Relaxed structures: P63/mmc Ru(10-11) on P6/mmm YCu5(10-10)

3 cells of Ru(10-11) on 2 of YCu5(10-10), with [01-1-1] along [1-213]; the film is strained by +2.7% and −0.9% in the plane and −0.5% along its normal. The learned potential PET-MAD placed the film on the substrate, for up to three pairs of terminations. DFT then relaxed up to 6 Å on each side of the interface, with the rest of the substrate held and the rest of the film rigid, and the same atoms of each slab alone.

The interface (30 Cu, 36 Ru and 6 Y atoms), relaxed in r2SCAN+rVV10:
72
Lattice="4.0101 4.9949 0 -4.0101 4.9949 0 0 0 38.4" pbc="T T F"
Cu -0.005 4.995 7.342
Cu 4.005 4.995 7.342
Cu -2.009 3.792 8.032
Cu 2.001 3.793 8.032
Cu -2.009 6.199 8.033
Cu 2.001 6.199 8.033
Cu -0.004 2.498 8.518
Cu -0.004 7.493 8.518
Cu -2.007 2.499 10.093
Cu 2.003 2.499 10.093
Y -0.007 4.997 10.062
Y 4.003 4.997 10.062
Cu 0 2.498 11.532
Cu 0 7.493 11.532
Cu -2.005 3.746 12.225
Cu 2.005 3.746 12.225
Cu -2.005 6.244 12.225
Cu 2.005 6.244 12.225
Cu 0 0 12.946
Cu 0 4.995 12.946
Y 0 2.5 14.371
Cu -2.004 4.999 14.365
Cu 2.006 4.997 14.38
Y 0.002 7.495 14.372
Cu 0.008 4.996 15.791
Cu 4.006 4.997 15.791
Cu -2.003 3.772 16.529
Cu -2.002 6.248 16.492
Cu 2.008 6.283 16.51
Cu 2.008 3.745 16.554
Cu 0.008 2.537 17.209
Cu -0.002 7.532 17.212
Cu -1.999 2.583 18.695
Y 0.174 5.065 18.678
Y 3.851 5.065 18.678
Cu -2.002 7.284 18.712
Ru -0.672 3.483 20.762
Ru 2.017 3.575 20.788
Ru 0.695 8.479 20.763
Ru 0.715 1.282 21.028
Ru 2.016 6.231 20.955
Ru -0.692 6.278 21.028
Ru -1.993 4.693 22.673
Ru 0.68 4.738 22.662
Ru 3.353 4.738 22.662
Ru -0.657 2.36 23.057
Ru -1.993 7.367 23.071
Ru 0.681 7.355 23.057
Ru 0.677 0.892 24.75
Ru -0.653 5.887 24.75
Ru 2.017 5.874 24.752
Ru -1.993 3.575 25.08
Ru 0.677 3.566 25.067
Ru -0.654 8.56 25.067
Ru -0.656 2.042 26.766
Ru -1.992 7.037 26.766
Ru 0.681 7.037 26.766
Ru -3.331 4.737 27.098
Ru -0.657 4.737 27.098
Ru 2.016 4.737 27.098
Ru -1.993 3.219 28.838
Ru 0.681 3.219 28.838
Ru -0.656 8.214 28.838
Ru -0.659 0.918 29.148
Ru -1.996 5.913 29.148
Ru 0.678 5.913 29.148
Ru -3.33 4.319 30.799
Ru -0.656 4.319 30.799
Ru 2.017 4.319 30.799
Ru 0.679 2.059 31.081
Ru -0.658 7.054 31.081
Ru 2.016 7.054 31.081

The slab of P6/mmm YCu5(10-10) alone (30 Cu and 6 Y atoms), relaxed in r2SCAN+rVV10:
36
Lattice="4.0101 4.9949 0 -4.0101 4.9949 0 0 0 25.6" pbc="T T F"
Cu -0.005 4.995 7.165
Cu 4.005 4.995 7.165
Cu -2.009 3.792 7.855
Cu 2.001 3.793 7.855
Cu -2.009 6.199 7.855
Cu 2.001 6.199 7.855
Cu -0.004 2.498 8.34
Cu -0.004 7.493 8.34
Cu -2.007 2.499 9.916
Cu 2.003 2.499 9.916
Y -0.007 4.997 9.884
Y 4.003 4.997 9.884
Cu 0 2.498 11.354
Cu 0 7.493 11.354
Cu -2.005 3.746 12.047
Cu 2.005 3.746 12.047
Cu -2.005 6.244 12.047
Cu 2.005 6.244 12.047
Cu 0 0 12.768
Cu 0 4.995 12.768
Y 0 2.497 14.184
Cu -2.005 4.995 14.193
Cu 2.005 4.995 14.193
Y -0.001 7.493 14.183
Cu 0 -0.001 15.621
Cu 0 4.996 15.619
Cu -2.004 3.764 16.358
Cu 2.004 3.763 16.357
Cu -2.005 6.225 16.361
Cu 2.006 6.224 16.361
Cu 0 2.495 17.046
Cu 0 7.491 17.044
Cu -2.005 2.502 18.443
Cu 2.006 2.502 18.442
Y -4.007 4.992 18.419
Y 0.003 4.993 18.417

The strained slab of P63/mmc Ru(10-11) alone (36 Ru atoms), relaxed in r2SCAN+rVV10:
36
Lattice="4.0101 4.9949 0 -4.0101 4.9949 0 0 0 24" pbc="T T F"
Ru -0.652 3.529 6.851
Ru 2.022 3.529 6.851
Ru 0.685 8.524 6.851
Ru 0.685 1.276 7.129
Ru -0.651 6.271 7.129
Ru 2.022 6.271 7.129
Ru -1.988 4.688 8.765
Ru 0.685 4.688 8.765
Ru 3.358 4.688 8.765
Ru -0.652 2.398 9.083
Ru -1.988 7.393 9.083
Ru 0.685 7.393 9.083
Ru 0.685 0.886 10.829
Ru -0.651 5.881 10.829
Ru 2.022 5.881 10.829
Ru -1.988 3.571 11.161
Ru 0.685 3.571 11.161
Ru -0.652 8.566 11.161
Ru -0.651 2.04 12.84
Ru -1.988 7.035 12.84
Ru 0.686 7.035 12.84
Ru -3.326 4.735 13.172
Ru -0.653 4.735 13.172
Ru 2.021 4.735 13.172
Ru -1.988 3.218 14.912
Ru 0.685 3.218 14.912
Ru -0.651 8.213 14.912
Ru -0.654 0.916 15.222
Ru -1.991 5.911 15.222
Ru 0.683 5.911 15.222
Ru -3.325 4.318 16.873
Ru -0.652 4.318 16.873
Ru 2.022 4.318 16.873
Ru 0.684 2.057 17.155
Ru -0.653 7.052 17.155
Ru 2.02 7.052 17.155

The interface (30 Cu, 36 Ru and 6 Y atoms), relaxed in r2SCAN+rVV10:
72
Lattice="4.0101 4.9949 0 -4.0101 4.9949 0 0 0 38.4" pbc="T T F"
Y -0.002 2.497 7.63
Cu -2.009 4.994 7.615
Cu 2.001 4.994 7.615
Y -0.002 7.491 7.63
Cu -0.004 4.995 9.003
Cu 4.006 4.995 9.003
Cu -2.007 3.736 9.703
Cu 2.003 3.736 9.703
Cu -2.008 6.25 9.703
Cu 2.002 6.25 9.703
Cu -0.002 2.498 10.429
Cu -0.002 7.493 10.429
Y 0.001 0.003 11.857
Cu 2.004 2.496 11.858
Y 0.001 4.998 11.857
Cu 2.004 7.491 11.858
Cu 0 2.497 13.273
Cu 0 7.492 13.273
Cu -2.005 3.746 13.994
Cu 2.005 3.746 13.994
Cu -2.005 6.244 13.994
Cu 2.005 6.244 13.994
Cu -0.005 0.017 14.701
Cu 0.006 5.012 14.698
Y -0.036 2.538 16.134
Cu -2.003 4.88 16.137
Y 0.04 7.53 16.136
Cu 2.005 5.06 16.174
Cu 0.038 0.055 17.867
Cu -0.033 5.048 17.877
Cu -2.002 6.4 17.892
Cu 2.01 3.918 18.289
Cu 2.009 6.415 18.276
Cu -2.004 3.802 18.465
Cu 0.21 2.449 18.875
Cu -0.202 7.443 18.878
Ru -1.997 5.74 20.392
Ru 0.711 5.699 20.455
Ru 3.315 5.699 20.453
Ru 2.013 3.414 20.77
Ru -0.694 3.516 20.803
Ru 0.71 8.51 20.804
Ru 0.668 1.873 22.399
Ru -0.651 6.867 22.4
Ru 2.013 6.878 22.412
Ru -1.997 4.599 22.777
Ru 0.679 4.565 22.756
Ru 3.347 4.565 22.756
Ru -0.662 3.08 24.47
Ru 2.013 3.08 24.468
Ru 0.678 8.075 24.47
Ru -3.334 5.77 24.806
Ru -0.66 5.77 24.806
Ru 2.013 5.763 24.814
Ru -1.996 4.234 26.488
Ru 0.677 4.234 26.488
Ru 3.35 4.234 26.488
Ru -0.661 1.934 26.82
Ru -1.998 6.929 26.82
Ru 0.676 6.929 26.82
Ru -3.333 5.412 28.561
Ru -0.66 5.412 28.561
Ru 2.014 5.412 28.561
Ru -1.999 3.11 28.87
Ru 0.674 3.11 28.87
Ru -0.663 8.105 28.87
Ru -0.66 1.517 30.521
Ru -1.997 6.511 30.521
Ru 0.677 6.511 30.521
Ru -3.335 4.251 30.803
Ru -0.662 4.251 30.803
Ru 2.012 4.251 30.803

The slab of P6/mmm YCu5(10-10) alone (30 Cu and 6 Y atoms), relaxed in r2SCAN+rVV10:
36
Lattice="4.0101 4.9949 0 -4.0101 4.9949 0 0 0 25.6" pbc="T T F"
Y -0.002 2.497 7.186
Cu -2.009 4.994 7.171
Cu 2.001 4.994 7.171
Y -0.002 7.491 7.186
Cu -0.004 4.995 8.559
Cu 4.006 4.995 8.559
Cu -2.007 3.736 9.259
Cu 2.003 3.736 9.259
Cu -2.008 6.25 9.259
Cu 2.002 6.25 9.259
Cu -0.002 2.498 9.985
Cu -0.002 7.493 9.985
Y 0.001 0.003 11.413
Cu 2.004 2.496 11.414
Y 0.001 4.998 11.413
Cu 2.004 7.491 11.414
Cu 0 2.497 12.829
Cu 0 7.492 12.829
Cu -2.005 3.746 13.55
Cu 2.005 3.746 13.55
Cu -2.005 6.244 13.55
Cu 2.005 6.244 13.55
Cu 0 0 14.249
Cu 0 4.995 14.249
Y 0 2.497 15.707
Cu -2.005 4.995 15.691
Cu 2.005 4.995 15.691
Y 0 7.492 15.707
Cu -4.01 4.995 17.28
Cu 0.001 4.995 17.28
Cu -2.004 3.704 17.746
Cu 2.006 3.704 17.746
Cu -2.004 6.284 17.746
Cu 2.006 6.284 17.746
Cu 0.001 2.497 18.404
Cu 0.001 7.492 18.404
